Relaxed structures from a DFT study of the aqueous equilibrium [Si(C2H4NO2)2(OH)2] + H2O ⇌ [Si(C2H4NO2)2(OH)3]⁻ + H⁺; ligand, in any protonation state: glycinate

They can include metastable forms and fragments. Learned potentials proposed many of the starting structures.

A dissolved species (4 C, 10 H, 2 N, 6 O and 1 Si atoms, singlet), relaxed in B3LYP-D4 in a continuum of water:
23
pbc="F F F"
Si 0.187 -0.356 0.619
N 0.038 -1.919 -0.527
C -0.926 -1.698 -1.628
C -1.747 -0.458 -1.31
O -1.32 0.213 -0.282
O -2.717 -0.13 -1.986
H -0.255 -2.713 0.049
H 0.96 -2.163 -0.898
H -0.388 -1.52 -2.57
H -1.59 -2.561 -1.766
N 0.233 1.445 1.349
C 0.76 2.416 0.364
C 1.374 1.645 -0.793
O 1.991 2.207 -1.693
O 1.173 0.362 -0.745
H -0.701 1.723 1.665
H 0.823 1.432 2.186
H -0.057 3.034 -0.032
H 1.511 3.079 0.811
O -0.771 -0.975 1.89
O 1.642 -0.872 1.337
H -1.723 -0.839 1.795
H 1.504 -1.352 2.164

A dissolved species (4 C, 12 H, 2 N, 7 O and 1 Si atoms, singlet), relaxed in B3LYP-D4 in a continuum of water:
26
pbc="F F F"
Si -0.269 0.822 0.174
N 3.18 -2.623 -2.066
C 2.341 -1.41 -2.229
C 1.637 -1.055 -0.934
O 1.816 -1.729 0.087
O 0.881 -0.019 -1.037
H 3.67 -2.848 -2.943
H 3.892 -2.499 -1.333
H 2.985 -0.577 -2.543
H 1.601 -1.598 -3.019
N -1.415 1.873 1.402
C -2.371 1.214 2.328
C -3.708 0.817 1.69
O -3.83 0.915 0.432
O -4.596 0.416 2.478
H -0.757 2.412 1.974
H -1.918 2.581 0.856
H -1.899 0.312 2.742
H -2.588 1.89 3.168
O 0.296 0.001 1.492
O 0.407 2.287 -0.234
O -1.541 0.245 -0.692
H 2.616 -3.444 -1.806
H 0.898 -0.741 1.266
H 1.113 2.242 -0.894
H -2.44 0.513 -0.357

A dissolved species (4 C, 10 H, 2 N, 6 O and 1 Si atoms, singlet), relaxed in B3LYP-D4 in a continuum of water:
23
pbc="F F F"
Si -0.303 -0.406 -0.45
N 0.837 0.537 -1.708
C 1.048 1.945 -1.303
C 0.075 2.278 -0.184
O -0.592 1.258 0.264
O -0.043 3.419 0.254
H 0.398 0.495 -2.633
H 1.731 0.047 -1.796
H 0.899 2.634 -2.144
H 2.069 2.079 -0.922
N -1.23 -1.074 1.121
C -0.366 -1.028 2.321
C 1.065 -0.775 1.876
O 2.006 -0.818 2.663
O 1.189 -0.5 0.613
H -1.527 -2.036 0.933
H -2.088 -0.536 1.271
H -0.673 -0.2 2.975
H -0.42 -1.962 2.895
O -1.739 -0.184 -1.352
O 0.116 -1.952 -1.048
H -2.069 -0.953 -1.835
H -0.383 -2.268 -1.813

A dissolved species (4 C, 12 H, 2 N, 7 O and 1 Si atoms, singlet), relaxed in B3LYP-D4 in a continuum of water:
26
pbc="F F F"
Si -0.837 -0.677 -0.139
N -0.464 1.03 -1.071
C 0.197 2.207 -0.455
C 1.73 2.116 -0.476
O 2.257 1.171 -1.13
O 2.345 3.017 0.143
H -1.374 1.336 -1.427
H 0.065 0.789 -1.917
H -0.08 3.106 -1.027
H -0.158 2.339 0.572
N 1.01 -1.193 -0.281
C 1.587 -1.249 1.081
C 0.763 -0.331 1.969
O -0.345 0.084 1.406
O 1.106 -0.011 3.097
H 1.545 -0.491 -0.829
H 1.103 -2.096 -0.755
H 2.638 -0.934 1.088
H 1.521 -2.27 1.482
O -1.266 -2.084 0.724
O -1.354 -1.157 -1.679
O -2.543 0.169 0.251
H -1.699 -2.791 0.228
H -1.644 -2.073 -1.783
H -2.807 0.162 1.189
H -3.297 -0.171 -0.262

A dissolved species (4 C, 12 H, 2 N, 7 O and 1 Si atoms, singlet), relaxed in B3LYP-D4 in a continuum of water:
26
pbc="F F F"
Si -0.06 0.002 0.62
N -1.501 1.894 -3.121
C -1.777 0.439 -3.213
C -1.32 -0.317 -1.978
O -1.493 -1.539 -1.93
O -0.779 0.409 -1.062
H -1.821 2.38 -3.97
H -0.495 2.085 -3.011
H -2.858 0.296 -3.347
H -1.259 0.04 -4.095
N 0.595 -0.301 2.462
C 1.581 -1.37 2.77
C 3.041 -0.99 2.496
O 3.906 -1.795 2.913
O 3.278 0.09 1.876
H 0.943 0.587 2.84
H -0.249 -0.499 3.008
H 1.498 -1.645 3.831
H 1.333 -2.261 2.177
O -0.538 -1.578 0.588
O 1.414 0.447 0.047
O -1.055 1.15 1.3
H -1.981 2.323 -2.317
H -0.929 -1.856 -0.27
H 2.16 0.395 0.707
H -1.634 1.614 0.679

A dissolved species with 12 outer waters (4 C, 34 H, 2 N, 18 O and 1 Si atoms, singlet), relaxed in B3LYP-D4 in a continuum of water:
59
pbc="F F F"
Si 0.159 -0.388 -0.418
N 0.17 -2.11 -1.291
C -0.792 -2.167 -2.41
C -1.69 -0.947 -2.335
O -1.32 -0.059 -1.47
O -2.687 -0.826 -3.052
H -0.044 -2.836 -0.602
H 1.13 -2.303 -1.638
H -0.259 -2.141 -3.371
H -1.402 -3.078 -2.378
N 0.122 1.493 0.009
C 0.457 2.302 -1.179
C 1.255 1.414 -2.115
O 1.898 1.849 -3.072
O 1.19 0.154 -1.823
H -0.773 1.783 0.431
H 0.844 1.683 0.727
H -0.459 2.614 -1.701
H 1.035 3.197 -0.917
O -0.862 -0.84 0.884
O 1.594 -0.753 0.443
H -1.813 -0.585 0.782
H 1.468 -0.94 1.383
O -4.639 0.475 -1.568
H -5.489 0.055 -1.771
H -3.996 0.066 -2.192
O -3.51 -0.146 0.874
H -3.865 -0.983 1.256
H -3.969 0.005 0.014
O 2.436 2.346 1.585
H 2.381 1.841 2.433
H 3.058 1.841 1.015
O 2.797 -2.545 -2.448
H 2.977 -1.76 -3.02
H 3.446 -2.48 -1.731
O 1.779 4.967 1.172
H 2.411 5.519 1.655
H 2.062 4.04 1.355
O -4.138 -2.613 1.94
H -3.207 -2.949 1.931
H -4.394 -2.598 2.874
O 3.899 0.579 -0.011
H 3.079 0.028 0.08
H 3.944 0.808 -0.951
O -2.186 2.103 1.864
H -1.609 1.656 2.516
H -2.759 1.371 1.547
O -1.491 -3.359 1.687
H -1.153 -2.465 1.43
H -1.029 -3.581 2.509
O 3.218 -0.392 -4.15
H 2.795 0.429 -3.805
H 4.147 -0.156 -4.294
O 2.085 0.902 3.893
H 1.157 0.597 3.73
H 2.619 0.094 3.911
O -0.502 0.27 3.329
H -0.596 -0.219 2.471
H -0.979 -0.26 3.985

A dissolved species (4 C, 11 H, 2 N, 7 O and 1 Si atoms, charge -1, singlet), relaxed in B3LYP-D4 in a continuum of water:
25
pbc="F F F"
Si -0.071 0.117 0.038
N -0.869 -0.501 -1.687
C -1.489 -1.842 -1.851
C -2.939 -1.937 -1.357
O -3.411 -0.969 -0.687
O -3.554 -2.985 -1.656
H -0.117 -0.419 -2.38
H -1.55 0.211 -1.976
H -1.475 -2.123 -2.913
H -0.893 -2.591 -1.307
N 0.715 0.722 1.747
C 2.168 0.997 1.893
C 2.611 2.377 1.391
O 1.779 3.081 0.744
O 3.788 2.707 1.664
H 0.473 -0.013 2.419
H 0.189 1.543 2.069
H 2.729 0.228 1.345
H 2.447 0.919 2.953
O 1.007 -1.147 0.078
O -1.498 -0.015 0.846
O 0.316 1.502 -0.76
H -2.283 -0.314 0.307
H 0.823 2.179 -0.23
H 1.106 -1.726 -0.69

A dissolved species (4 C, 11 H, 2 N, 7 O and 1 Si atoms, charge -1, singlet), relaxed in B3LYP-D4 in a continuum of water:
25
pbc="F F F"
Si -0.682 -0.016 0.242
N -1.451 -0.456 -1.525
C -0.599 -0.526 -2.739
C 0.142 -1.857 -2.924
O 0.711 -2.019 -4.028
O 0.136 -2.691 -1.97
H -2.157 0.269 -1.688
H -1.991 -1.326 -1.448
H -1.221 -0.361 -3.63
H 0.142 0.285 -2.698
N -0.008 0.428 2.069
C 1.454 0.522 2.331
C 2.082 1.872 1.966
O 1.386 2.705 1.311
O 3.262 2.05 2.346
H -0.372 -0.31 2.682
H -0.453 1.29 2.405
H 1.964 -0.269 1.763
H 1.643 0.339 3.398
O 0.211 -1.393 0.314
O -2.254 -0.049 0.793
O -0.102 1.379 -0.403
H -2.452 0.138 1.721
H 0.424 1.964 0.211
H 0.185 -1.969 -0.501

A dissolved species (4 C, 11 H, 2 N, 7 O and 1 Si atoms, charge -1, singlet), relaxed in B3LYP-D4 in a continuum of water:
25
pbc="F F F"
Si -0.297 0.21 -0.126
N -0.191 1.549 1.324
C -0.801 1.318 2.659
C 0.052 0.474 3.614
O 1.082 -0.106 3.152
O -0.344 0.417 4.8
H -0.623 2.392 0.931
H 0.795 1.806 1.451
H -1.772 0.821 2.523
H -0.99 2.286 3.144
N -0.453 -1.119 -1.611
C 0.768 -1.714 -2.221
C 1.427 -0.849 -3.301
O 2.344 -1.394 -3.957
O 1.015 0.34 -3.457
H -1.034 -0.732 -2.364
H -1.002 -1.896 -1.229
H 1.501 -1.905 -1.425
H 0.511 -2.682 -2.675
O 0.449 1.321 -1.083
O -1.951 0.284 0.031
O 0.555 -0.918 0.71
H 0.845 -0.652 1.627
H 0.638 1.039 -2.021
H -2.523 -0.289 -0.497

A dissolved species with 12 outer waters (4 C, 35 H, 2 N, 19 O and 1 Si atoms, charge -1, singlet), relaxed in B3LYP-D4 in a continuum of water:
61
pbc="F F F"
Si 1.245 0.257 0.223
N 1.075 1.177 2.014
C 0.53 0.467 3.194
C 1.363 -0.725 3.656
O 2.539 -0.858 3.198
O 0.836 -1.487 4.502
H 0.486 2.007 1.876
H 1.995 1.562 2.252
H -0.487 0.133 2.966
H 0.468 1.164 4.044
N 1.439 -0.594 -1.533
C 0.4 -0.372 -2.564
C -0.867 -1.197 -2.369
O -1.819 -0.947 -3.165
O -0.904 -2.059 -1.452
H 1.567 -1.603 -1.404
H 2.337 -0.269 -1.942
H 0.131 0.692 -2.58
H 0.804 -0.623 -3.557
O 1.111 1.727 -0.523
O -0.102 -0.614 0.616
O 2.739 -0.324 0.625
H 2.833 -0.494 1.602
H 0.452 2.369 -0.153
H -0.394 -1.288 -0.049
O -1.831 1.284 -4.781
H -2.609 1.165 -5.346
H -1.803 0.469 -4.224
O -2.413 0.915 0.814
H -1.626 0.327 0.753
H -2.888 0.793 -0.043
O -3.678 0.615 -1.634
H -3.712 1.476 -2.078
H -3.084 0.075 -2.195
O -4.106 -2.477 -3.383
H -3.28 -1.936 -3.331
H -4.816 -1.83 -3.508
O -0.844 3.145 0.68
H -1.229 3.902 0.215
H -1.548 2.446 0.704
O 5.131 0.512 -0.438
H 5.315 1.406 -0.111
H 4.291 0.246 0.006
O -3.642 -0.324 3.045
H -3.194 0.111 2.288
H -2.929 -0.631 3.646
O -1.84 -1.32 4.983
H -0.862 -1.352 4.818
H -1.94 -0.757 5.765
O 3.994 -3.044 3.953
H 3.458 -3.538 4.59
H 3.434 -2.264 3.711
O 3.821 0.457 -2.899
H 3.351 1.319 -2.958
H 4.378 0.533 -2.092
O -3.418 -2.974 -0.651
H -2.51 -2.667 -0.871
H -3.873 -2.89 -1.513
O 2.222 2.737 -2.823
H 1.811 2.42 -1.983
H 2.69 3.55 -2.584
